Relaxed structures: FrNa2Cu3P2

In FrNa2Cu3P2, a fraction x of the Cu atoms was replaced by Li. Every composition used one cell of 8 atoms with 3 of these sites, and the atoms and the lattice relaxed.

FrNa2Cu3P2 (R-3m), relaxed in PBEsol (VASP):
{"group": "R-3m", "cell": {"a": 5.219, "c": 23.039}, "sites": [["Cu", "9d", 0, 0.5, 0.5], ["Fr", "3a", 0, 0, 0], ["Na", "6c", 0, 0, 0.4301], ["P", "6c", 0, 0, 0.2389]]}

FrNa2LiCu2P2 (C2/m), relaxed in r2SCAN (VASP):
{"group": "C2/m", "cell": {"a": 9.076, "b": 5.242, "c": 8.62, "beta": 107.69}, "sites": [["Cu", "4f", 0.25, 0.25, 0.5], ["Fr", "2a", 0, 0, 0], ["Li", "2c", 0, 0, 0.5], ["Na", "4i", 0.0812, 0.5, 0.7104], ["P", "4i", 0.2458, 0.5, 0.29]]}

FrNa2Li2CuP2 (C2/m), relaxed in PBEsol (VASP):
{"group": "C2/m", "cell": {"a": 9.187, "b": 5.333, "c": 8.591, "beta": 113.69}, "sites": [["Cu", "2c", 0, 0, 0.5], ["Fr", "2a", 0, 0, 0], ["Li", "4f", 0.25, 0.25, 0.5], ["Na", "4i", 0.0732, 0.5, 0.7368], ["P", "4i", 0.2284, 0, 0.7237]]}

FrNa2Li2CuP2 (C2/m), relaxed in r2SCAN (VASP):
{"group": "C2/m", "cell": {"a": 9.162, "b": 5.296, "c": 9.001, "beta": 112.64}, "sites": [["Cu", "2c", 0, 0, 0.5], ["Fr", "2a", 0, 0, 0], ["Li", "4f", 0.25, 0.25, 0.5], ["Na", "4i", 0.0693, 0.5, 0.7241], ["P", "4i", 0.2247, 0, 0.7125]]}

FrNa2Li3P2 (R-3m), relaxed in PBEsol (VASP):
{"group": "R-3m", "cell": {"a": 5.685, "c": 20.787}, "sites": [["Fr", "3a", 0, 0, 0], ["Li", "9d", 0, 0.5, 0.5], ["Na", "6c", 0, 0, 0.3952], ["P", "6c", 0, 0, 0.2496]]}

FrNa2Li3P2 (R-3m), relaxed in r2SCAN (VASP):
{"group": "R-3m", "cell": {"a": 5.746, "c": 20.981}, "sites": [["Fr", "3a", 0, 0, 0], ["Li", "9d", 0, 0.5, 0.5], ["Na", "6c", 0, 0, 0.3924], ["P", "6c", 0, 0, 0.248]]}
